Relaxed structures: MgS0.625Te0.375/Zn0.625Cd0.375Se0.0625Te0.9375 on ZnTe(001)

Each layer is strained to the substrate's lattice, and an alloy is one quasirandom cell.

Bulk MgS0.625Te0.375, strained in its (001) plane (16 Mg, 10 S and 6 Te atoms), relaxed in r2SCAN+rVV10:
32
Lattice="8.6083 0 0 0 8.6083 0 0 0 11.3405" pbc="T T T"
Mg 0.001 0.178 0.929
Mg 0.001 4.089 0.865
Mg 4.306 4.302 1.103
Mg 4.306 0.038 1.152
S 2.08 0.074 2.243
S 6.533 0.074 2.243
S 2.074 4.236 2.268
S 6.539 4.237 2.268
Mg 1.954 6.485 3.373
Mg 6.659 6.485 3.376
Mg 2.123 2.124 3.598
Mg 6.489 2.124 3.597
S 4.307 2.052 4.799
S 0.004 6.534 4.846
Te 4.307 6.523 4.819
S 0.003 2.078 4.863
Mg 0.002 4.306 5.933
Mg 4.308 4.087 6.121
Mg 0.001 0.005 6.263
Mg 4.306 0.19 6.429
S 2.099 0.073 7.658
S 6.511 0.073 7.659
Te 2.095 4.246 7.698
Te 6.521 4.245 7.699
Mg 2.136 6.655 9.056
Mg 6.435 6.654 9.056
Mg 1.96 1.962 9.256
Mg 6.653 1.961 9.26
S 0.004 2.09 10.744
Te 4.307 2.134 10.735
Te 4.29 6.506 10.776
Te 8.594 6.482 10.764

A superlattice of the two layers (9 Cd, 24 Mg, 17 S, 2 Se, 29 Te and 15 Zn atoms), relaxed in r2SCAN:
96
Lattice="8.6083 0 0 0 8.6083 0 0 0 36.2557" pbc="T T T"
Mg 4.295 0.019 0.867
Mg 0.007 0.068 0.856
Mg 8.601 4.22 0.895
Mg 4.309 4.266 0.901
S 6.473 0.041 2.106
S 2.133 0.055 2.122
S 2.132 4.244 2.194
S 6.474 4.256 2.202
Mg 2.006 6.49 3.335
Mg 6.601 6.495 3.345
Mg 2.144 2.107 3.513
Mg 6.463 2.1 3.501
S 4.307 2.063 4.775
S 8.604 2.077 4.775
S 0.001 6.534 4.769
Te 4.301 6.549 4.849
Mg 8.607 4.304 5.913
Mg 4.306 4.102 6.115
Mg 0 0.018 6.231
Mg 4.305 0.223 6.444
S 2.094 0.079 7.665
S 6.516 0.079 7.667
Te 2.089 4.243 7.699
Te 6.52 4.244 7.702
Mg 2.171 6.655 9.078
Mg 6.441 6.656 9.08
Mg 1.978 1.964 9.288
Mg 6.634 1.965 9.291
S 0.003 2.088 10.763
Te 4.304 2.094 10.823
Te 0.003 6.507 10.769
Te 4.305 6.506 10.835
Mg 0.01 4.109 12.2
Mg 0.001 0.187 12.312
Mg 4.304 4.291 12.516
Mg 4.308 0.004 12.63
S 6.578 4.239 13.63
S 2.037 0.058 13.704
S 6.578 0.064 13.71
S 2.039 4.244 13.651
Mg 6.743 6.438 14.817
Mg 1.87 6.452 14.842
Mg 2.074 2.154 15.024
Mg 6.546 2.172 15.025
S 4.309 2.134 16.106
Te 4.317 6.477 16.105
S 0.009 2.147 16.427
S 8.596 6.459 16.44
Zn 0.015 4.281 17.627
Zn 8.569 0.034 17.687
Cd 4.381 0.147 17.731
Cd 4.275 4.163 17.651
Se 6.59 0.122 19.217
Te 6.552 4.197 19.244
Te 2.061 0.012 19.313
Te 2.047 4.294 19.325
Zn 6.514 2.053 20.783
Zn 2.118 6.46 20.848
Cd 6.467 6.557 20.774
Zn 2.101 2.148 20.863
Te 4.318 2.133 22.331
Te 8.594 2.136 22.411
Te 0.08 6.465 22.492
Te 4.207 6.465 22.456
Zn 0.032 0.027 23.983
Zn 4.266 0.036 23.969
Zn 0.025 4.275 23.968
Zn 4.275 4.263 23.955
Te 6.462 0.001 25.445
Te 6.462 4.304 25.443
Te 2.136 0.104 25.563
Te 2.136 4.207 25.565
Zn 2.096 2.145 27.245
Cd 6.522 2.155 27.247
Cd 6.527 6.455 27.242
Cd 2.09 6.471 27.256
Te 4.206 2.127 28.8
Te 4.318 6.498 28.932
Te 0.101 2.132 29.019
Te 8.6 6.479 29.151
Zn 0.035 4.268 30.601
Cd 4.241 4.269 30.583
Zn 8.575 0.04 30.7
Cd 4.363 0.057 30.701
Se 6.573 0.114 32.193
Te 6.535 4.184 32.17
Te 2.053 4.308 32.318
Te 2.068 8.605 32.329
Zn 6.477 2.058 33.74
Cd 6.481 6.528 33.733
Zn 2.145 2.155 33.858
Zn 2.105 6.452 33.881
Te 4.34 2.144 35.327
Te 8.581 2.149 35.335
Te 4.235 6.443 35.433
Te 0.049 6.443 35.51
